Relaxed structures: Pmc21 ScAlN2(100) [wurtzite (11-20)] on Cmcm Ta3N5(001)

2 cells of ScAlN2(100) on 3 of Ta3N5(001), with [01-1] along [310]; the film is strained by +3.8% and −1.8% in the plane and −0.6% along its normal. The learned potential PET-MAD placed the film on the substrate, for up to three pairs of terminations. DFT then relaxed up to 6 Å on each side of the interface, with the rest of the substrate held and the rest of the film rigid, and the same atoms of each slab alone.

The strained slab of Pmc21 ScAlN2(100) [wurtzite (11-20)] alone (24 Al, 48 N and 24 Sc atoms), relaxed in r2SCAN+rVV10:
96
Lattice="5.811 5.1202 0 -5.811 5.1202 0 0 0 32" pbc="T T F"
Sc -1.162 4.221 6.94
Sc 4.649 4.221 6.94
Sc -3.168 6.781 6.939
Sc 2.643 6.781 6.939
N -1.221 1.159 7.09
N -3.109 3.719 7.091
N 2.702 3.719 7.091
N -1.221 6.279 7.09
N -0.075 3.61 8.547
N -4.254 6.172 8.547
N 1.557 6.172 8.547
N -0.075 8.73 8.547
Al -0.218 1.713 8.6
Al -4.112 4.274 8.6
Al 1.699 4.274 8.6
Al -0.218 6.833 8.6
Sc -1.14 4.228 10.228
Sc 4.671 4.228 10.228
Sc -3.189 6.791 10.226
Sc 2.622 6.791 10.226
N -1.103 1.263 10.264
N -3.227 3.828 10.264
N 2.584 3.828 10.264
N -1.103 6.383 10.264
Al -0.194 1.749 11.887
N -0.077 3.628 11.887
Al -4.136 4.316 11.887
Al 1.675 4.316 11.887
N -4.252 6.206 11.888
N 1.559 6.206 11.888
Al -0.194 6.869 11.887
N -0.077 8.749 11.887
N -1.106 1.283 13.538
N -3.23 3.86 13.538
N 2.581 3.86 13.538
Sc -1.139 4.246 13.539
Sc 4.672 4.246 13.539
N -1.106 6.403 13.538
Sc -3.191 6.811 13.539
Sc 2.62 6.811 13.539
Al -0.194 1.749 15.19
N -0.077 3.628 15.19
Al -4.136 4.316 15.189
Al 1.675 4.316 15.189
N -4.252 6.206 15.191
N 1.559 6.206 15.191
Al -0.194 6.869 15.19
N -0.077 8.749 15.19
N -1.106 1.283 16.84
N -3.23 3.86 16.841
N 2.581 3.86 16.841
Sc -1.139 4.246 16.841
Sc 4.672 4.246 16.841
N -1.106 6.403 16.84
Sc -3.191 6.811 16.841
Sc 2.62 6.811 16.841
Al -0.194 1.749 18.492
N -0.077 3.628 18.492
Al -4.136 4.316 18.492
Al 1.675 4.316 18.492
N -4.252 6.206 18.493
N 1.559 6.206 18.493
Al -0.194 6.869 18.492
N -0.077 8.749 18.492
N -1.106 1.283 20.143
N -3.23 3.86 20.143
N 2.581 3.86 20.143
Sc -1.139 4.246 20.144
Sc 4.672 4.246 20.144
N -1.106 6.403 20.143
Sc -3.191 6.811 20.144
Sc 2.62 6.811 20.144
Al -0.184 1.75 21.757
N -0.094 3.637 21.811
Al -4.151 4.313 21.758
Al 1.66 4.313 21.758
N -4.241 6.2 21.811
N 1.57 6.2 21.811
Al -0.184 6.87 21.757
N -0.094 8.757 21.811
N -1.088 1.257 23.401
N -3.25 3.819 23.402
N 2.561 3.819 23.402
N -1.088 6.378 23.401
Sc -1.183 4.236 23.489
Sc 4.628 4.236 23.489
Sc -3.154 6.797 23.492
Sc 2.657 6.797 23.492
Al 0.019 1.835 24.778
Al -4.358 4.395 24.779
Al 1.453 4.395 24.779
Al 0.019 6.955 24.778
N -0.113 3.588 25.079
N -4.226 6.149 25.081
N 1.586 6.149 25.081
N -0.113 8.709 25.079

The interface (24 Al, 123 N, 24 Sc and 45 Ta atoms), relaxed in r2SCAN+rVV10:
216
Lattice="5.811 5.1202 0 -5.811 5.1202 0 0 0 57.6" pbc="T T F"
N -1.94 2.02 6.758
N 1.934 2.02 6.758
N -0.003 7.14 6.758
Ta -0.003 1.461 7.023
Ta -1.94 6.581 7.023
Ta 1.934 6.581 7.023
N -1.939 4.817 7.48
N 1.935 4.817 7.48
N -0.002 9.937 7.48
Ta -1.938 3.241 8.583
Ta 1.936 3.241 8.583
Ta -0.001 8.361 8.583
N -0.001 2.507 8.693
N -1.938 7.627 8.693
N 1.936 7.627 8.693
N -1.935 4.658 10.091
N 1.939 4.658 10.091
N 0.002 9.778 10.091
N -1.938 1.987 10.495
N 1.937 1.987 10.495
N -0.001 7.107 10.495
Ta 0.002 1.381 10.692
Ta -1.935 6.501 10.692
Ta 1.939 6.501 10.692
Ta -1.937 3.752 11.905
Ta 1.937 3.752 11.905
Ta 0 8.872 11.905
N 0 3.158 12.045
N -1.937 8.278 12.045
N 1.937 8.278 12.045
N 0 0.482 12.512
N -1.937 5.602 12.512
N 1.937 5.602 12.512
Ta 0 2.016 13.856
N -1.937 2.694 13.856
N 1.937 2.694 13.856
Ta -1.937 7.136 13.856
Ta 1.937 7.136 13.856
N 0 7.814 13.856
N 0 0.482 15.2
N -1.937 5.602 15.2
N 1.937 5.602 15.2
N 0 3.158 15.668
N -1.937 8.278 15.668
N 1.937 8.278 15.668
Ta -1.937 3.752 15.808
Ta 1.937 3.752 15.808
Ta 0 8.872 15.808
Ta 0 1.369 17.041
Ta -1.937 6.489 17.041
Ta 1.937 6.489 17.041
N -1.937 1.963 17.181
N 1.937 1.963 17.181
N 0 7.083 17.181
N -1.937 4.639 17.648
N 1.937 4.639 17.648
N 0 9.759 17.648
N 0 2.426 18.992
Ta -1.937 3.104 18.992
Ta 1.937 3.104 18.992
N -1.937 7.547 18.992
N 1.937 7.547 18.992
Ta 0 8.224 18.992
N -1.937 4.639 20.336
N 1.937 4.639 20.336
N 0 9.759 20.336
N -1.937 1.963 20.804
N 1.937 1.963 20.804
N 0 7.083 20.804
Ta 0 1.369 20.944
Ta -1.937 6.489 20.944
Ta 1.937 6.489 20.944
Ta -1.937 3.752 22.177
Ta 1.937 3.752 22.177
Ta 0 8.872 22.177
N 0 3.158 22.317
N -1.937 8.278 22.317
N 1.937 8.278 22.317
N 0 0.482 22.784
N -1.937 5.602 22.784
N 1.937 5.602 22.784
Ta 0 2.016 24.128
N -1.937 2.694 24.128
N 1.937 2.694 24.128
Ta -1.937 7.136 24.128
Ta 1.937 7.136 24.128
N 0 7.814 24.128
N 0 0.482 25.472
N -1.937 5.602 25.472
N 1.937 5.602 25.472
N 0 3.158 25.94
N -1.937 8.278 25.94
N 1.937 8.278 25.94
Ta -1.937 3.752 26.08
Ta 1.937 3.752 26.08
Ta 0 8.872 26.08
Ta 0.018 1.379 27.285
Ta -1.948 6.49 27.302
Ta 1.925 6.508 27.28
N -1.926 1.961 27.443
N 1.93 2.003 27.466
N 0.004 7.093 27.499
N -2.104 4.618 27.868
N 2.023 4.683 27.927
N -0.006 9.78 27.95
N -1.914 7.68 29.166
N 0.03 2.305 29.252
Ta -1.941 3.029 29.285
Ta 1.914 3.204 29.333
N 1.905 7.541 29.301
Ta -0.045 8.344 29.362
N -1.438 4.549 30.272
N 1.299 4.569 30.725
Ta -1.87 6.208 30.811
N 2.143 2.018 30.936
N 0.28 9.859 30.938
Ta 1.766 6.406 30.979
N -0.148 7.029 30.996
Ta 0.08 1.507 31.058
N -1.909 1.937 31.152
Al -4.544 4.314 32.558
N -2.887 5.241 32.609
Al 1.095 4.309 32.74
N 1.593 7.636 32.699
N 0.719 2.464 32.848
N 2.743 5.181 32.797
Al -3.305 6.992 32.932
Al 3.253 6.954 33.003
Sc 3.884 4.389 34.246
Sc 0.179 7.13 34.159
Sc -1.865 4.57 34.273
N 0.18 5.002 34.298
N -2.059 7.43 34.302
N 0.212 9.805 34.253
Sc 0.052 1.706 34.553
N -1.846 2.409 34.567
Al 1.084 4.445 35.948
N 1.177 7.574 35.939
N 1.209 2.549 35.995
Al -4.7 4.327 35.97
N 2.87 5.049 35.96
N -2.978 5.078 35.963
Al 2.938 6.932 36.035
Al -2.867 6.964 36.008
Sc 0.145 1.908 37.625
N -1.946 2.294 37.624
Sc -1.907 4.463 37.625
Sc 3.904 4.463 37.625
N 0.178 4.871 37.624
Sc 0.145 7.028 37.625
N -1.946 7.415 37.624
N 0.178 9.991 37.624
N 1.207 2.526 39.276
Al -4.721 4.406 39.276
Al 1.09 4.406 39.276
N -2.968 5.069 39.277
N 2.843 5.069 39.277
Al -2.852 6.958 39.275
Al 2.959 6.958 39.275
N 1.207 7.646 39.276
Sc 0.145 1.908 40.928
N -1.946 2.294 40.927
Sc -1.907 4.463 40.927
Sc 3.904 4.463 40.927
N 0.178 4.871 40.927
Sc 0.145 7.028 40.928
N -1.946 7.415 40.927
N 0.178 9.991 40.927
N 1.207 2.526 42.578
Al -4.721 4.406 42.578
Al 1.09 4.406 42.578
N -2.968 5.069 42.579
N 2.843 5.069 42.579
Al -2.852 6.958 42.578
Al 2.959 6.958 42.578
N 1.207 7.646 42.578
Sc 0.145 1.908 44.23
N -1.946 2.294 44.23
Sc -1.907 4.463 44.23
Sc 3.904 4.463 44.23
N 0.178 4.871 44.229
Sc 0.145 7.028 44.23
N -1.946 7.415 44.23
N 0.178 9.991 44.229
N 1.207 2.526 45.881
Al -4.721 4.406 45.881
Al 1.09 4.406 45.881
N -2.968 5.069 45.882
N 2.843 5.069 45.882
Al -2.852 6.958 45.88
Al 2.959 6.958 45.88
N 1.207 7.646 45.881
Sc 0.145 1.92 47.533
N -1.945 2.317 47.503
Sc -1.908 4.477 47.537
Sc 3.903 4.477 47.537
N 0.18 4.881 47.504
Sc 0.145 7.04 47.533
N -1.945 7.437 47.503
N 0.18 10.002 47.504
N 1.203 2.545 49.227
Al -4.752 4.447 49.181
Al 1.059 4.447 49.181
N -2.973 5.104 49.227
N 2.838 5.104 49.227
Al -2.828 7.006 49.177
Al 2.983 7.006 49.177
N 1.203 7.665 49.227
N -1.842 2.422 50.699
N 0.069 4.981 50.702
N -1.842 7.542 50.699
N 0.069 10.101 50.702
Sc 0.111 1.933 50.845
Sc -1.885 4.494 50.848
Sc 3.926 4.494 50.848
Sc 0.111 7.053 50.845

The strained slab of Pmc21 ScAlN2(100) [wurtzite (11-20)] alone (24 Al, 48 N and 24 Sc atoms), relaxed in r2SCAN+rVV10:
96
Lattice="5.811 5.1202 0 -5.811 5.1202 0 0 0 32" pbc="T T F"
N 1.207 2.574 6.922
N -2.908 5.134 6.922
N 2.903 5.134 6.922
N 1.207 7.695 6.922
Al -4.481 4.331 7.201
Al 1.331 4.331 7.201
Al -3.032 6.891 7.201
Al 2.779 6.891 7.201
Sc 0.131 1.931 8.508
Sc -1.832 4.49 8.507
Sc 3.979 4.49 8.507
Sc 0.131 7.051 8.508
N -1.933 2.346 8.598
N 0.232 4.907 8.598
N -1.933 7.467 8.598
N 0.232 10.028 8.598
N 1.219 2.516 10.196
Al -4.675 4.407 10.237
Al 1.136 4.407 10.237
N -2.918 5.073 10.197
N 2.893 5.073 10.197
Al -2.836 6.964 10.237
Al 2.975 6.964 10.237
N 1.219 7.636 10.196
Sc 0.178 1.919 11.858
N -1.912 2.305 11.857
Sc -1.874 4.474 11.857
Sc 3.937 4.474 11.857
N 0.211 4.882 11.857
Sc 0.178 7.039 11.858
N -1.912 7.425 11.857
N 0.211 10.002 11.857
N 1.241 2.537 13.508
Al -4.688 4.417 13.508
Al 1.123 4.417 13.508
N -2.934 5.08 13.509
N 2.877 5.08 13.509
Al -2.819 6.969 13.508
Al 2.992 6.969 13.508
N 1.241 7.657 13.508
Sc 0.178 1.919 15.16
N -1.912 2.305 15.159
Sc -1.874 4.474 15.16
Sc 3.937 4.474 15.16
N 0.211 4.882 15.159
Sc 0.178 7.039 15.16
N -1.912 7.425 15.159
N 0.211 10.002 15.159
N 1.241 2.537 16.811
Al -4.688 4.417 16.811
Al 1.123 4.417 16.811
N -2.934 5.08 16.812
N 2.877 5.08 16.812
Al -2.819 6.969 16.81
Al 2.992 6.969 16.81
N 1.241 7.657 16.811
Sc 0.178 1.919 18.463
N -1.912 2.305 18.462
Sc -1.874 4.474 18.462
Sc 3.937 4.474 18.462
N 0.211 4.882 18.462
Sc 0.178 7.039 18.463
N -1.912 7.425 18.462
N 0.211 10.002 18.462
N 1.241 2.537 20.113
Al -4.688 4.417 20.113
Al 1.123 4.417 20.113
N -2.934 5.08 20.114
N 2.877 5.08 20.114
Al -2.819 6.969 20.113
Al 2.992 6.969 20.113
N 1.241 7.657 20.113
N -1.912 2.328 21.736
N 0.214 4.892 21.736
N -1.911 7.448 21.736
N 0.214 10.013 21.736
Sc 0.179 1.931 21.766
Sc -1.875 4.488 21.77
Sc 3.936 4.488 21.77
Sc 0.179 7.051 21.766
Al -4.719 4.458 23.413
Al 1.092 4.458 23.413
Al -2.795 7.017 23.41
Al 3.016 7.017 23.41
N 1.237 2.556 23.46
N -2.939 5.115 23.459
N 2.872 5.115 23.459
N 1.237 7.676 23.46
N -1.808 2.433 24.932
N 0.102 4.991 24.934
N -1.808 7.553 24.932
N 0.102 10.112 24.934
Sc 0.145 1.944 25.078
Sc -1.851 4.505 25.08
Sc 3.96 4.505 25.08
Sc 0.145 7.064 25.078
